Relaxed structures: amorphous SiO2/HfO2 with an oxide layer of 50% Pa and 50% Ta

Each slab has the added oxide between SiO2 below and HfO2 above. Learned potentials melted, quenched and relaxed it. DFT then relaxed only its middle, for up to 12 steps.

A slab (Hf24O116Pa4Si24Ta4), relaxed in r2SCAN:
172
Lattice="10.5 0 0 0 10.5 0 0 0 30" pbc="T T F"
O 6.931 1.698 5.285
O 6.355 4.455 5.514
O 7.755 9.486 5.509
O 8.863 3.273 5.634
O 6.727 7.056 5.784
Si 7.271 3.165 5.929
O 9.401 7.14 5.872
Si 6.895 0.259 6.086
O 0.881 2.665 6.122
O 5.298 10.439 6.088
O 4.234 6.1 6.199
Si 8.002 7.991 6.17
Si 5.842 5.8 6.329
O 1.516 6.285 6.337
O 3.029 1.208 6.706
O 3.01 3.944 6.729
Si 10.006 3.238 6.771
Si 2.876 5.554 6.922
Si 10.464 6.344 6.878
Si 2.219 2.569 7.04
O 10.113 4.796 7.217
Si 4.367 0.51 7.292
O 7.133 3.147 7.541
O 7.339 0.576 7.645
O 8.03 8.326 7.755
O 6.109 5.636 7.917
O 9.803 2.257 8.089
O 5.075 1.674 8.194
O 10.271 7.116 8.302
O 4.183 9.731 8.254
Si 6.678 1.872 8.412
O 2.779 5.827 8.522
O 1.797 2.549 8.62
Si 8.895 7.682 8.96
Si 0.336 2.668 9.341
Si 6.509 5.694 9.474
O 7.919 6.489 9.527
Si 4.392 9.232 9.817
O 7.246 1.776 9.88
O 0.328 4.213 9.944
Si 3.482 6.317 9.904
O 3.433 7.933 9.964
O 5.068 6.07 10.131
O 8.778 8.844 10.07
O 6.014 9.042 10.147
O 6.88 4.398 10.4
O 10.473 1.554 10.465
O 2.563 5.505 10.981
Si 7.433 8.929 11.027
O 3.801 10.233 10.976
Si 0.961 5.203 11.122
O 0.351 6.747 11.289
Si 7.062 1.388 11.407
O 0.483 9.555 11.44
Si 0.324 0.631 11.76
O 5.531 1.342 11.823
O 7.672 10.426 11.783
Si 6.916 4.21 12.005
O 7.545 7.716 12.028
O 7.645 2.698 12.206
Si 0.513 8.108 12.229
Si 4.605 0.119 12.34
O 1.7 1.301 12.312
O 0.579 4.297 12.421
O 5.455 4.382 12.638
O 8.039 5.044 12.822
O 5.3 9.28 12.911
O 9.779 0.949 12.99
O 1.916 8.107 13.057
O 9.852 8.12 13.341
O 3.2 3.291 13.527
O 4.021 0.74 13.716
Pa 9.647 3.484 13.728
Hf 8.297 6.934 13.791
Si 4.593 3.997 13.969
O 6.175 6.831 13.977
Ta 2.324 1.618 14.065
Hf 8.472 0.219 14.489
O 7.62 8.816 14.53
O 9.851 5.418 14.568
Ta 5.718 8.432 14.602
Si 2.114 8.653 14.587
O 1.836 10.262 14.68
O 5.514 2.953 14.785
O 8.55 2.29 14.86
O 0.857 2.586 14.994
O 4.324 5.231 15.027
O 3.643 8.123 14.974
O 6.552 0.434 15.09
O 1.172 7.866 15.643
Ta 5.169 1.448 15.921
O 3.213 2.105 15.862
O 8.531 6.848 16.09
O 1.905 5.326 16.16
O 9.333 10.384 16.181
Hf 0.037 6.365 16.323
O 5.67 7.535 16.392
O 4.34 10.284 16.467
Pa 3.739 6.4 16.651
Pa 1.766 3.211 17.056
O 10.359 4.48 17.395
O 5.571 2.157 17.549
O 6.88 4.762 17.59
Hf 7.19 6.665 17.642
O 3.392 4.383 17.902
O 2.9 7.962 18.01
Ta 8.984 10.467 18.045
Hf 3.384 10.022 18.177
O 2.577 1.367 18.295
O 0.3 6.915 18.293
O 8.169 8.654 18.297
O 7.756 1.242 18.489
O 10.459 0.976 18.587
O 5.374 6.841 18.72
Hf 6.569 3.29 18.925
O 1.318 3.334 19.178
O 8.444 6.273 19.309
O 4.842 9.769 19.39
O 8.654 3.524 19.465
Pa 10.166 4.94 19.499
O 1.847 9.783 19.717
Hf 1.625 7.72 19.766
O 5.162 4.24 19.867
Hf 3.244 4.184 19.955
O 1.794 5.639 19.96
O 9.037 10.097 20.145
Hf 1.514 1.294 20.163
Hf 5.058 8.026 20.223
Hf 8.63 8.137 20.258
Hf 8.606 1.561 20.519
O 3.076 2.406 20.843
O 6.851 2.303 20.85
O 3.278 7.606 20.907
O 10.428 7.562 20.874
O 10.412 2.268 20.998
O 6.854 7.91 20.992
O 1.578 0.969 22.605
O 5.081 0.97 22.604
O 8.576 0.964 22.602
O 1.573 6.218 22.602
O 5.079 6.22 22.6
O 8.582 6.213 22.6
O 1.579 3.494 22.793
O 5.078 3.496 22.791
O 8.578 3.489 22.796
O 1.579 8.744 22.794
O 5.078 8.746 22.791
O 8.58 8.741 22.793
Hf 3.328 2.379 23.085
Hf 6.827 2.376 23.087
Hf 10.329 2.376 23.085
Hf 3.327 7.63 23.083
Hf 6.827 7.628 23.081
Hf 10.328 7.624 23.086
Hf 1.578 4.962 24.184
Hf 5.078 4.963 24.181
Hf 8.578 4.961 24.185
Hf 1.579 10.211 24.186
Hf 5.079 10.213 24.185
Hf 8.578 10.21 24.185
O 3.329 1.004 24.556
O 6.829 1.003 24.561
O 10.326 1.001 24.557
O 3.329 3.813 24.611
O 6.825 3.814 24.611
O 10.33 3.811 24.611
O 3.327 6.254 24.552
O 6.828 6.255 24.552
O 10.326 6.252 24.561
O 3.329 9.062 24.612
O 6.827 9.062 24.608
O 10.329 9.06 24.613

A slab (Hf24O116Pa4Si24Ta4), relaxed in r2SCAN:
172
Lattice="10.5 0 0 0 10.5 0 0 0 30" pbc="T T F"
O 0.493 5.216 5.336
O 2.573 7.153 5.523
O 10.473 7.84 5.778
O 10.097 2.412 5.939
Si 1.056 6.641 5.961
O 5.292 7.533 6.043
O 3.752 9.564 6.076
O 7.954 8.522 6.189
Si 0.107 3.94 6.328
O 7.368 5.939 6.403
Si 3.743 7.962 6.376
O 5.491 1.182 6.542
Si 6.806 7.455 6.659
Si 9.496 8.738 6.731
O 10.063 10.273 6.666
O 2.925 1.389 6.814
Si 4.159 0.345 6.968
Si 9.605 1.288 7.047
O 1.523 3.655 7.032
O 8.011 1.134 7.076
O 6.892 3.44 7.196
O 9.396 4.462 7.265
Si 7.82 4.749 7.429
Si 6.64 1.864 7.473
O 1.114 6.364 7.553
Si 2.595 2.684 7.705
O 3.295 7.754 7.94
O 3.906 3.559 8.024
O 6.683 7.696 8.271
O 9.544 8.254 8.292
O 10.08 1.79 8.541
O 5.128 5.672 8.492
O 4.412 10.347 8.504
Si 2.109 6.927 8.685
O 7.615 5.301 8.947
O 6.284 1.548 9.038
O 2.072 2.208 9.141
Si 4.027 4.717 9.145
Si 6.416 6.373 9.155
O 2.699 5.606 9.41
Si 5.307 0.448 9.683
Si 0.541 2.263 9.741
O 1.301 7.894 9.674
Si 10.171 7.851 9.735
O 0.141 3.783 10.112
O 9.795 6.365 10.291
O 4.27 1.311 10.523
O 6.092 9.788 10.488
O 4.541 4.251 10.626
O 6.197 7.045 10.648
O 9.683 9.028 10.707
O 0.194 1.154 10.895
Si 10.215 5.001 11.098
Si 5.929 8.459 11.434
Si 9.893 10.361 11.568
Si 3.478 1.736 11.823
O 2.09 2.542 11.949
O 8.434 0.431 11.976
O 0.978 5.386 12.04
O 4.379 8.566 11.965
O 9.051 4.419 12.064
Si 4.693 4.178 12.266
O 2.954 0.266 12.377
O 4.571 2.59 12.663
O 6.083 4.764 12.82
O 6.855 8.673 12.76
O 0.334 10.124 12.849
O 3.413 4.888 12.973
Si 3.837 9.59 13.096
Hf 1.078 1.401 13.346
Si 1.859 5.101 13.343
O 7.121 2.413 13.569
Pa 7.369 0.431 13.778
Pa 7.932 4.29 13.863
O 5.005 10.457 13.88
O 8.311 6.337 13.985
O 1.105 3.942 14.293
O 1.893 6.425 14.287
O 3.01 8.903 14.276
O 9.787 1.588 14.387
O 5.021 7.198 14.398
O 2.395 1.185 14.726
O 8.391 9.541 14.832
Pa 7.035 7.669 14.873
Ta 3.314 7.226 15.229
Hf 4.159 0.946 15.612
O 4.502 2.847 15.619
O 6.805 4.627 15.775
Si 0.575 4.048 15.894
O 9.474 4.454 15.911
O 6.343 0.919 15.977
O 4.056 5.647 16.148
O 6.094 8.792 16.275
O 0.794 9.66 16.349
Pa 9.997 0.61 16.386
O 0.882 2.605 16.607
O 1.379 5.225 16.654
Ta 4.932 4.202 16.846
O 2.936 8.031 16.879
O 8.631 2.113 16.984
O 7.819 7.039 16.997
O 3.154 0.604 17.334
O 8.305 10.033 17.444
Hf 8.106 5.118 17.46
Ta 7.107 1.211 17.777
O 5.942 2.651 18.137
O 3.563 3.707 18.09
Ta 6.924 8.589 18.084
Hf 2.011 9.342 18.068
O 6.151 5.062 18.172
Hf 2.184 2.259 18.404
Hf 1.415 5.78 18.544
O 0.606 0.548 18.58
O 5.948 10.314 18.609
O 9.673 5.689 18.679
O 5.529 7.574 18.658
O 0.777 7.774 18.715
O 0.998 3.826 19.071
O 8.172 1.164 19.491
O 3.008 6.265 19.53
O 8.173 8.211 19.516
O 8.007 4.02 19.579
O 3.298 9.204 19.625
Hf 6.053 3.934 19.941
O 2.971 1.466 19.954
Hf 9.812 0.527 20.247
Hf 9.861 7.514 20.178
Hf 4.587 0.338 20.272
Hf 9.884 4.051 20.268
Hf 4.403 7.422 20.281
O 5.638 2.12 20.748
O 0.096 2.221 20.805
O 5.601 5.706 20.78
O 0.332 5.765 20.802
O 0.136 9.238 20.78
O 5.517 9.144 20.895
O 4.338 0.447 22.426
O 9.589 0.444 22.422
O 9.59 3.946 22.418
O 4.338 3.951 22.428
O 4.338 7.447 22.429
O 9.587 7.445 22.419
O 1.618 0.444 22.626
O 6.868 0.443 22.613
O 1.62 3.942 22.622
O 6.869 3.944 22.614
O 1.619 7.445 22.624
O 6.865 7.441 22.62
Hf 0.506 2.193 22.908
Hf 5.753 2.193 22.904
Hf 0.506 5.693 22.904
Hf 5.751 5.691 22.912
Hf 0.505 9.193 22.907
Hf 5.753 9.194 22.906
Hf 3.092 0.443 24.014
Hf 8.339 0.441 24.004
Hf 3.091 3.943 24.015
Hf 8.341 3.941 24.003
Hf 3.091 7.444 24.016
Hf 8.342 7.44 24.005
O 1.946 2.194 24.439
O 4.388 2.197 24.38
O 7.195 2.191 24.427
O 9.637 2.196 24.378
O 1.945 5.694 24.435
O 4.388 5.694 24.39
O 7.196 5.689 24.433
O 9.637 5.691 24.375
O 1.947 9.194 24.439
O 4.39 9.196 24.385
O 7.197 9.194 24.428
O 9.638 9.19 24.378

A slab (Hf24O116Pa4Si24Ta4), relaxed in r2SCAN:
172
Lattice="10.5 0 0 0 10.5 0 0 0 30" pbc="T T F"
O 1.396 0.926 5.354
O 4.021 1.155 5.396
O 2.792 8.955 5.401
O 6.609 2.054 5.549
O 0.823 3.657 5.659
Si 2.76 0.124 5.814
O 9.337 1.757 5.801
O 4.731 3.863 5.924
O 4.261 6.503 5.851
Si 0.438 2.083 6.044
Si 5.057 2.26 6.082
O 1.676 6.366 6.248
Si 2.963 7.455 6.232
O 9.622 5.495 6.461
Si 7.914 2.068 6.554
Si 0.707 5.04 6.598
Si 5.08 5.308 6.649
O 6.716 5.609 6.662
Si 8.201 5.135 7.231
O 8.079 3.522 7.259
O 2.84 0.066 7.433
O 0.707 1.94 7.626
O 7.493 1.018 7.745
O 5.08 1.998 7.695
O 3.342 8.028 7.709
O 5.368 9.921 8.008
O 1.086 4.467 8.11
O 4.499 5.243 8.178
Si 3.788 9.513 8.202
Si 6.01 0.874 8.424
O 8.447 5.785 8.688
Si 0.792 3.009 8.829
O 9.833 2.892 9.562
O 9.492 0.182 9.694
Si 4.524 5.565 9.72
O 9.727 7.93 9.689
O 3.52 9.756 9.783
O 1.916 2.545 9.87
O 5.958 6.288 9.857
O 5.841 1.074 9.973
Si 9.163 6.452 10.109
O 3.396 6.642 10.175
Si 9.424 1.609 10.485
Si 9.997 9.333 10.472
O 1.093 9.469 10.616
O 4.425 4.325 10.826
O 10.39 5.66 11.002
O 7.972 1.821 11.123
Si 2.565 9.888 11.069
O 8.005 6.859 11.217
Si 6.5 1.22 11.414
Si 1.586 2.211 11.435
Si 6.491 6.331 11.378
O 0.08 1.61 11.647
Si 3.501 7.114 11.726
O 2.574 0.907 11.755
O 6.717 4.801 11.88
O 9.281 9.423 11.918
O 1.591 3.702 12.108
Si 5.36 3.953 12.132
O 3.103 8.673 12.059
O 5.642 2.359 12.232
O 5.112 6.938 12.152
Si 0.946 5.234 12.277
O 6.177 10.428 12.31
O 2.27 6.273 12.438
O 8.224 0.953 13.624
O 4.912 4.369 13.633
O 0.264 5.278 13.74
O 0.816 9.495 13.672
Ta 9.47 9.787 13.805
Pa 5.59 0.415 14.361
O 7.274 3.521 14.392
O 8.833 8.153 14.362
O 4.126 9.505 14.391
Si 8.247 2.243 14.636
O 6.788 6.096 14.579
Si 6.086 4.62 14.774
O 9.817 2.561 14.881
Pa 2.328 8.476 14.863
O 4.195 1.615 15.165
O 3.56 6.863 15.326
O 6.905 9.418 15.331
O 9.901 0.09 15.565
O 0.903 7.227 15.79
Ta 7.579 7.408 15.762
O 7.413 1.544 15.878
Pa 0.254 5.272 15.959
O 5.406 4.566 16.248
O 8.857 6.185 16.416
O 1.639 1.736 16.538
Ta 10.309 1.653 16.624
O 2.458 9.616 16.664
O 5.45 0.243 16.92
O 1.996 4.678 16.89
O 6.052 7.235 16.896
Hf 3.481 0.908 16.986
O 9.522 3.541 16.954
Hf 4.348 6.23 16.976
Ta 7.319 10.439 17.054
O 8.382 8.727 17.182
O 8.988 0.82 17.836
O 3.807 2.481 18.43
O 3.429 7.437 18.396
O 0.389 2.493 18.691
O 3.948 5.016 18.742
O 7.096 2.412 18.759
O 0.25 5.107 18.763
O 0.378 7.846 18.757
O 0.546 10.327 18.808
O 3.567 10.416 18.795
Hf 2.054 3.837 18.927
O 7.123 5.046 18.872
O 7.202 10.027 18.941
Pa 8.934 3.706 19.015
Hf 2.14 8.952 19.015
Hf 9.305 9.181 18.971
Hf 5.509 3.673 19.146
O 8.817 7.538 20.125
Hf 0.402 1.157 20.345
Hf 0.289 6.471 20.275
Hf 3.818 6.473 20.294
O 5.534 7.474 20.264
Hf 7.15 0.988 20.36
Hf 3.807 1.08 20.388
O 2.124 2.346 20.435
Hf 7.144 6.418 20.402
O 9.044 2.252 20.533
O 5.44 2.337 20.591
O 2.031 5.037 20.618
O 2.098 7.591 20.594
O 9.106 10.257 20.743
O 5.475 4.958 20.815
O 9.062 5.064 20.792
O 2.052 10.262 20.83
O 5.498 10.377 20.89
O 0.277 0.927 22.455
O 3.786 0.927 22.457
O 7.276 0.927 22.458
O 0.281 6.178 22.454
O 3.784 6.176 22.456
O 7.278 6.177 22.456
O 0.281 3.647 22.644
O 3.783 3.646 22.646
O 7.285 3.647 22.648
O 0.277 8.898 22.658
O 3.78 8.897 22.655
O 7.275 8.896 22.657
Hf 2.032 4.761 22.933
Hf 5.533 4.764 22.933
Hf 9.032 4.762 22.934
Hf 2.028 10.009 22.939
Hf 5.528 10.014 22.944
Hf 9.025 10.01 22.941
Hf 0.279 2.174 24.038
Hf 3.781 2.175 24.04
Hf 7.281 2.176 24.041
Hf 0.277 7.421 24.044
Hf 3.779 7.422 24.044
Hf 7.275 7.421 24.045
O 2.029 0.875 24.411
O 5.529 0.879 24.42
O 9.026 0.876 24.414
O 2.028 6.122 24.41
O 5.53 6.124 24.415
O 9.029 6.124 24.413
O 2.03 3.317 24.457
O 5.531 3.321 24.459
O 9.033 3.319 24.463
O 2.028 8.565 24.467
O 5.526 8.568 24.473
O 9.024 8.565 24.468

A slab (Hf24O116Pa4Si24Ta4), relaxed in r2SCAN:
172
Lattice="10.5 0 0 0 10.5 0 0 0 30" pbc="T T F"
O 1.267 0.123 5.411
O 0.49 7.967 5.516
O 6.557 0.323 5.605
O 2.345 2.781 5.583
O 3.813 0.568 5.723
O 9.202 10.196 5.652
O 9.549 5.747 5.904
Si 2.338 1.19 6.04
O 5.148 8.707 6.012
Si 0.176 9.542 5.983
O 1.743 5.409 6.068
O 7.135 4.186 6.229
O 4.388 4.452 6.296
Si 0.481 6.482 6.301
O 7.004 6.656 6.325
Si 5.132 10.328 6.268
Si 2.765 4.144 6.438
Si 7.849 10.387 6.536
Si 8.097 5.47 6.605
Si 6.256 7.944 6.943
Si 5.749 4.013 7.12
O 7.51 8.94 7.207
O 1.971 1.234 7.624
O 0.181 9.492 7.597
O 5.652 2.505 7.673
O 7.8 0.941 7.798
O 5.297 0.058 7.894
O 0.517 6.892 7.875
O 2.685 3.723 8.008
O 8.501 5.274 8.18
O 5.387 7.601 8.274
Si 6.307 1.23 8.445
O 5.978 4.854 8.51
Si 0.326 8.301 8.665
Si 2.272 2.344 8.754
Si 5.542 6.308 9.249
O 0.78 2.677 9.359
O 1.812 8.145 9.35
Si 8.095 5.247 9.758
O 9.799 8.585 9.866
O 6.632 1.392 10.007
O 3.178 1.665 9.968
O 4.112 6.629 9.967
O 7.728 3.723 10.159
O 6.893 6.32 10.154
Si 3.133 7.968 10.211
O 3.572 9.571 10.155
O 9.325 5.627 10.735
Si 0.354 2.147 10.815
Si 2.749 0.305 10.856
O 1.075 0.644 10.921
Si 7.64 2.317 10.907
O 9.244 1.79 11.041
O 2.782 7.629 11.736
O 0.986 3.265 11.819
Pa 9.368 9.489 11.896
O 7.585 9.936 12.036
O 6.914 2.405 12.328
Si 9.341 5.953 12.332
O 3 10.453 12.428
O 8.973 7.484 12.612
O 0.343 5.569 12.846
Si 1.444 4.415 12.909
O 0.683 9.297 12.903
O 2.807 5.38 13.066
Si 3.299 6.969 13.117
O 8.37 4.99 13.21
O 4.862 6.965 13.521
Si 2.136 9.543 13.53
Si 6.065 2.784 13.635
O 5.185 4.122 13.643
O 4.945 1.693 14.142
O 1.867 3.432 14.139
O 2.615 8.081 14.111
O 9.617 0.563 14.391
O 9.847 3.21 14.7
O 2.198 0.079 14.796
O 7.197 2.929 14.84
O 4.933 9.499 14.77
Pa 6.199 7.838 15.002
Hf 3.758 3.904 15.069
Ta 8.581 4.675 15.116
O 7.196 6.079 15.406
O 8.009 9.104 15.428
Ta 4.118 0.543 15.549
Pa 0.717 1.951 15.525
O 9.98 5.763 15.652
Si 8.909 10.423 15.687
O 3.011 2.185 15.944
O 2.881 5.318 16.099
O 5.222 3.628 16.52
O 5.623 0.977 16.604
O 8.101 0.937 16.727
Ta 6.699 2.516 16.751
O 5.059 7.613 16.794
O 10.221 10.421 16.764
O 0.757 3.435 16.923
O 8.265 3.866 16.929
Hf 1.026 5.473 16.915
O 1.775 7.326 17.348
O 3.484 10.387 17.291
Pa 3.57 7.174 18.219
O 10.074 5.617 18.6
Hf 9.183 10.492 18.561
O 7.071 2.506 18.669
O 2.132 5.188 18.745
O 10.218 8.696 18.737
O 4.685 5.291 18.776
O 7.688 9.006 18.828
O 2.076 1.939 18.891
O 9.671 1.981 18.892
O 4.547 2.003 18.974
Hf 8.725 3.833 19.035
O 7.534 5.61 18.971
Ta 3.324 0.414 19.102
O 2.641 9.059 19.18
Hf 3.516 3.707 19.292
Hf 8.847 7.236 19.253
O 5.12 7.497 19.903
O 4.929 10.467 20.132
O 10.285 0.096 20.338
Hf 6.05 5.578 20.295
Hf 0.666 1.968 20.367
Hf 6.108 2.03 20.382
Hf 0.901 5.501 20.383
Hf 0.996 8.862 20.359
Hf 6.363 9.068 20.377
O 10.202 3.823 20.5
O 4.961 3.779 20.719
O 10.173 7.168 20.727
O 2.231 0.335 20.839
O 7.407 0.378 20.793
O 7.498 3.711 20.788
O 2.219 7.114 20.777
O 2.223 3.747 20.857
O 7.494 7.301 20.861
O 1.069 2.006 22.48
O 6.315 2.012 22.485
O 1.061 5.51 22.484
O 6.313 5.506 22.47
O 1.062 9.001 22.486
O 6.316 9.002 22.479
O 3.593 2.004 22.679
O 8.842 2.008 22.674
O 3.587 5.506 22.672
O 8.84 5.509 22.683
O 3.59 9.004 22.673
O 8.841 9.009 22.686
Hf 2.478 0.254 22.965
Hf 7.729 0.258 22.969
Hf 2.477 3.755 22.963
Hf 7.726 3.759 22.964
Hf 2.472 7.255 22.967
Hf 7.728 7.257 22.964
Hf 5.061 2.006 24.068
Hf 10.313 2.008 24.062
Hf 5.063 5.505 24.055
Hf 10.311 5.507 24.071
Hf 5.061 9.003 24.061
Hf 10.313 9.007 24.073
O 1.106 0.257 24.436
O 6.355 0.255 24.437
O 1.106 3.759 24.436
O 6.356 3.762 24.436
O 1.105 7.258 24.445
O 6.354 7.252 24.432
O 3.915 0.254 24.492
O 9.166 0.264 24.497
O 3.915 3.757 24.489
O 9.164 3.756 24.493
O 3.914 7.255 24.488
O 9.163 7.258 24.498

A slab (Hf24O116Pa4Si24Ta4), relaxed in r2SCAN:
172
Lattice="10.5 0 0 0 10.5 0 0 0 30" pbc="T T F"
O 7.506 3.908 5.205
O 5.923 6.235 5.395
O 10.264 2.8 5.483
Si 8.931 3.667 5.992
O 4.933 3.802 6.038
Si 6.281 4.722 5.966
O 3.517 6.931 6.024
O 5.306 8.948 6.037
O 1.143 0.468 6.113
O 2.437 2.69 6.119
O 4.754 1.205 6.331
O 9.44 5.187 6.301
Si 5.055 7.336 6.261
Si 0.943 2.064 6.398
O 1.452 8.335 6.519
Si 3.985 2.627 6.668
O 1.377 5.684 6.844
Si 2.263 7.018 7.027
Si 4.836 10.209 6.995
Si 1.723 9.815 7.098
O 8.547 2.899 7.374
O 3.308 9.922 7.423
O 6.855 5.044 7.456
Si 10.419 5.594 7.523
O 5.298 7.05 7.848
O 0.447 2.175 7.968
O 3.798 2.827 8.272
O 10.167 6.987 8.299
O 5.816 10.239 8.301
Si 6.586 6.3 8.44
O 7.691 7.498 8.505
O 1.031 9.946 8.52
Si 9.658 3 8.553
O 2.628 7.058 8.608
O 10.247 4.505 8.705
Si 9.082 7.468 9.362
O 3.775 5.021 9.523
Si 3.443 3.464 9.671
O 8.937 2.498 9.881
Si 5.992 10.069 9.93
O 6.225 6.014 10.01
Si 2.996 6.342 9.99
O 9.805 8.776 9.951
Si 0.568 9.8 10.039
O 1.876 3.361 10.169
O 7.364 0.401 10.339
O 4.548 0.015 10.551
O 8.862 6.482 10.607
O 6.26 8.59 10.569
O 10.23 0.503 10.748
Si 8.72 1.185 10.798
O 4.363 2.85 10.836
O 4.003 7.277 10.817
O 1.734 5.876 10.946
Si 5.614 7.156 11.023
O 1.923 9.697 10.989
Si 1.486 4.309 11.462
Si 3.363 10.27 11.65
O 0.016 4.222 12.087
O 2.957 1.232 12.293
Si 3.721 2.686 12.326
O 8.72 1.554 12.359
O 2.594 3.854 12.574
Pa 9.457 6.478 12.637
O 5.87 6.785 12.581
O 10.251 8.565 12.554
O 3.899 9.375 12.867
O 8.322 4.892 13.241
O 4.885 2.905 13.385
Hf 9.169 3.137 13.537
Pa 0.024 10.2 13.629
O 8.056 7.509 13.926
O 0.319 6.434 14.221
O 0.209 1.709 14.278
Ta 6.294 7.181 14.441
O 7.557 2.667 14.525
O 1.768 9.653 14.616
Hf 3.78 9.426 14.88
O 8.819 9.987 14.889
O 4.276 7.346 15.045
O 6.233 9.064 15.029
O 4.475 0.819 15.053
O 0.094 4.005 15.078
Pa 5.61 2.533 15.34
Si 0.334 5.589 15.591
O 6.635 5.955 15.79
Si 7.533 9.725 15.87
O 4.467 4.223 16.056
Ta 0.581 2.4 16.193
O 1.753 5.869 16.279
O 7.006 0.666 16.494
O 9.485 5.838 16.45
O 2.041 1.281 16.583
Hf 3.691 5.972 16.591
O 9.591 1.607 16.773
O 7.056 3.257 16.986
O 3.77 9.799 17.017
O 7.855 8.723 17.084
Si 3.243 0.745 17.529
O 0.814 3.603 17.594
Pa 7.872 5.158 17.619
O 4.2 2.058 17.835
O 4.326 7.331 17.817
Ta 7.896 1.73 17.984
O 3.204 5.043 18.729
O 7.06 6.715 18.69
O 8.696 0.164 18.808
O 8.875 3.176 18.757
O 2.699 0.188 18.98
O 5.86 4.482 19.049
O 9.587 5.525 19.107
Hf 3.826 8.673 19.14
Hf 7.663 8.714 19.097
O 6.577 1.769 19.308
Ta 4.237 3.463 19.311
O 5.823 9.539 19.27
Hf 0.275 3.686 19.5
O 2.14 7.695 19.653
O 2.29 3 19.837
O 9.55 8.475 19.972
O 0.203 1.786 20.29
Hf 2.723 6.077 20.512
O 4.485 7.224 20.521
Hf 9.678 0.032 20.607
Hf 6.104 5.967 20.58
Hf 5.819 0.527 20.674
Hf 2.35 1.124 20.729
O 4.346 2.032 20.656
Hf 9.267 6.544 20.77
O 7.465 7.493 20.896
O 0.806 5.088 20.997
O 4.316 4.686 21.081
O 7.851 4.975 21.147
O 4.066 10.048 21.119
O 7.708 10.204 21.141
O 1 10.043 21.206
O 2.534 0.768 22.778
O 6.035 0.772 22.778
O 9.535 0.767 22.78
O 2.533 6.015 22.762
O 6.031 6.019 22.762
O 9.537 6.016 22.766
O 2.534 3.486 22.963
O 6.036 3.49 22.965
O 9.538 3.486 22.961
O 2.533 8.741 22.97
O 6.036 8.744 22.973
O 9.534 8.74 22.969
Hf 0.786 4.603 23.244
Hf 4.284 4.602 23.244
Hf 7.788 4.602 23.242
Hf 0.784 9.855 23.261
Hf 4.284 9.854 23.261
Hf 7.786 9.856 23.263
Hf 2.535 2.018 24.361
Hf 6.036 2.02 24.36
Hf 9.537 2.02 24.36
Hf 2.533 7.261 24.352
Hf 6.034 7.262 24.352
Hf 9.534 7.264 24.353
O 0.788 0.721 24.737
O 4.286 0.72 24.736
O 7.786 0.723 24.737
O 0.787 5.966 24.721
O 4.283 5.965 24.72
O 7.783 5.968 24.715
O 0.785 3.165 24.779
O 4.284 3.163 24.777
O 7.788 3.165 24.775
O 0.782 8.408 24.783
O 4.282 8.406 24.781
O 7.785 8.408 24.785
